Relaxed structures: Ni8In2Bi

In Ni8In2Bi, one Ni atom in 32 (site 2 of 3) was replaced by Co, Pt or Au. All runs used one cell of 44 atoms, in which the atoms and the lattice relaxed.

Ni8In2Bi (P4/mmm), relaxed in r2SCAN:
{"group": "P4/mmm", "cell": {"a": 3.691, "c": 11.099}, "sites": [["Bi", "1a", 0, 0, 0], ["In", "2h", 0.5, 0.5, 0.3338], ["Ni", "2e", 0, 0.5, 0.5], ["Ni", "2g", 0, 0, 0.3348], ["Ni", "4i", 0, 0.5, 0.1691]]}

Ni8In2Bi (P4/mmm), relaxed in PBEsol:
{"group": "P4/mmm", "cell": {"a": 3.666, "c": 11.116}, "sites": [["Bi", "1a", 0, 0, 0], ["In", "2h", 0.5, 0.5, 0.3339], ["Ni", "2e", 0, 0.5, 0.5], ["Ni", "2g", 0, 0, 0.3344], ["Ni", "4i", 0, 0.5, 0.1691]]}

Ni8In2Bi (P4/mmm), relaxed in HSE06:
{"group": "P4/mmm", "cell": {"a": 3.689, "c": 11.069}, "sites": [["Bi", "1a", 0, 0, 0], ["In", "2h", 0.5, 0.5, 0.3329], ["Ni", "2e", 0, 0.5, 0.5], ["Ni", "2g", 0, 0, 0.3314], ["Ni", "4i", 0, 0.5, 0.1651]]}

Co substituting for Ni (site 2 of 3) in Ni8In2Bi (P4/mmm), 1 in 32, spin-polarized, relaxed in PBEsol:
{"group": "I4mm", "cell": {"a": 7.338, "c": 22.206}, "sites": [["Bi", "2a", 0, 0, 0.0001], ["Bi", "2a", 0, 0, 0.5001], ["Bi", "4b", 0, 0.5, 0.4997], ["Co", "2a", 0, 0, 0.1677], ["In", "8c", 0.2486, 0.2486, 0.667], ["In", "8c", 0.2497, 0.2497, 0.3331], ["Ni", "2a", 0, 0, 0.3326], ["Ni", "2a", 0, 0, 0.667], ["Ni", "2a", 0, 0, 0.8325], ["Ni", "4b", 0, 0.5, 0.1673], ["Ni", "4b", 0, 0.5, 0.3329], ["Ni", "8d", 0, 0.2496, 0.4155], ["Ni", "8d", 0, 0.2497, 0.2494], ["Ni", "8d", 0, 0.2497, 0.0853], ["Ni", "8d", 0, 0.2497, 0.9154], ["Ni", "8d", 0, 0.2505, 0.7502], ["Ni", "8d", 0, 0.2508, 0.5843]]}

Pt substituting for Ni (site 2 of 3) in Ni8In2Bi (P4/mmm), 1 in 32, relaxed in r2SCAN:
{"group": "I4mm", "cell": {"a": 7.433, "c": 22.132}, "sites": [["Bi", "2a", 0, 0, 0.0002], ["Bi", "2a", 0, 0, 0.4996], ["Bi", "4b", 0, 0.5, 0.499], ["In", "8c", 0.2445, 0.2445, 0.6668], ["In", "8c", 0.2499, 0.2499, 0.3335], ["Ni", "2a", 0, 0, 0.3324], ["Ni", "2a", 0, 0, 0.6674], ["Ni", "2a", 0, 0, 0.8329], ["Ni", "4b", 0, 0.5, 0.1672], ["Ni", "4b", 0, 0.5, 0.3332], ["Ni", "8d", 0, 0.2491, 0.9154], ["Ni", "8d", 0, 0.2494, 0.751], ["Ni", "8d", 0, 0.2494, 0.4152], ["Ni", "8d", 0, 0.2501, 0.5835], ["Ni", "8d", 0, 0.2544, 0.0837], ["Ni", "8d", 0, 0.2571, 0.251], ["Pt", "2a", 0, 0, 0.1683]]}

Pt substituting for Ni (site 2 of 3) in Ni8In2Bi (P4/mmm), 1 in 32, relaxed in PBEsol:
{"group": "I4mm", "cell": {"a": 7.384, "c": 22.148}, "sites": [["Bi", "2a", 0, 0, 0.0003], ["Bi", "2a", 0, 0, 0.4996], ["Bi", "4b", 0, 0.5, 0.499], ["In", "8c", 0.2444, 0.2444, 0.6668], ["In", "8c", 0.2498, 0.2498, 0.3335], ["Ni", "2a", 0, 0, 0.3325], ["Ni", "2a", 0, 0, 0.6672], ["Ni", "2a", 0, 0, 0.8331], ["Ni", "4b", 0, 0.5, 0.1671], ["Ni", "4b", 0, 0.5, 0.3334], ["Ni", "8d", 0, 0.2491, 0.9154], ["Ni", "8d", 0, 0.2494, 0.751], ["Ni", "8d", 0, 0.2495, 0.4153], ["Ni", "8d", 0, 0.2501, 0.5835], ["Ni", "8d", 0, 0.2543, 0.0838], ["Ni", "8d", 0, 0.2567, 0.2509], ["Pt", "2a", 0, 0, 0.1681]]}

Au substituting for Ni (site 2 of 3) in Ni8In2Bi (P4/mmm), 1 in 32, relaxed in r2SCAN:
{"group": "I4mm", "cell": {"a": 7.462, "c": 22.041}, "sites": [["Au", "2a", 0, 0, 0.1699], ["Bi", "2a", 0, 0, 0.0006], ["Bi", "2a", 0, 0, 0.4993], ["Bi", "4b", 0, 0.5, 0.4987], ["In", "8c", 0.2424, 0.2424, 0.6667], ["In", "8c", 0.2498, 0.2498, 0.3337], ["Ni", "2a", 0, 0, 0.3316], ["Ni", "2a", 0, 0, 0.667], ["Ni", "2a", 0, 0, 0.833], ["Ni", "4b", 0, 0.5, 0.1668], ["Ni", "4b", 0, 0.5, 0.3337], ["Ni", "8d", 0, 0.2484, 0.9155], ["Ni", "8d", 0, 0.2489, 0.7512], ["Ni", "8d", 0, 0.2493, 0.4152], ["Ni", "8d", 0, 0.2502, 0.5829], ["Ni", "8d", 0, 0.2557, 0.0836], ["Ni", "8d", 0, 0.2613, 0.2513]]}

Au substituting for Ni (site 2 of 3) in Ni8In2Bi (P4/mmm), 1 in 32, relaxed in PBEsol:
{"group": "I4mm", "cell": {"a": 7.415, "c": 22.044}, "sites": [["Au", "2a", 0, 0, 0.1697], ["Bi", "2a", 0, 0, 0.0007], ["Bi", "2a", 0, 0, 0.4993], ["Bi", "4b", 0, 0.5, 0.4988], ["In", "8c", 0.2425, 0.2425, 0.6667], ["In", "8c", 0.2498, 0.2498, 0.3336], ["Ni", "2a", 0, 0, 0.3315], ["Ni", "2a", 0, 0, 0.6669], ["Ni", "2a", 0, 0, 0.8331], ["Ni", "4b", 0, 0.5, 0.1667], ["Ni", "4b", 0, 0.5, 0.3338], ["Ni", "8d", 0, 0.2484, 0.9155], ["Ni", "8d", 0, 0.2487, 0.7511], ["Ni", "8d", 0, 0.2493, 0.4152], ["Ni", "8d", 0, 0.2501, 0.5829], ["Ni", "8d", 0, 0.2555, 0.0837], ["Ni", "8d", 0, 0.2609, 0.2512]]}

Au substituting for Ni (site 2 of 3) in Ni8In2Bi (P4/mmm), 1 in 32, relaxed in HSE06:
{"group": "I4mm", "cell": {"a": 7.486, "c": 21.836}, "sites": [["Au", "2a", 0, 0, 0.1686], ["Bi", "2a", 0, 0, 0.0002], ["Bi", "2a", 0, 0, 0.4992], ["Bi", "4b", 0, 0.5, 0.4988], ["In", "8c", 0.2419, 0.2419, 0.6665], ["In", "8c", 0.2497, 0.2497, 0.3341], ["Ni", "2a", 0, 0, 0.3328], ["Ni", "2a", 0, 0, 0.6658], ["Ni", "2a", 0, 0, 0.8343], ["Ni", "4b", 0, 0.5, 0.1656], ["Ni", "4b", 0, 0.5, 0.3346], ["Ni", "8d", 0, 0.2488, 0.7513], ["Ni", "8d", 0, 0.2489, 0.9173], ["Ni", "8d", 0, 0.2496, 0.417], ["Ni", "8d", 0, 0.25, 0.5811], ["Ni", "8d", 0, 0.2545, 0.0818], ["Ni", "8d", 0, 0.2599, 0.2511]]}
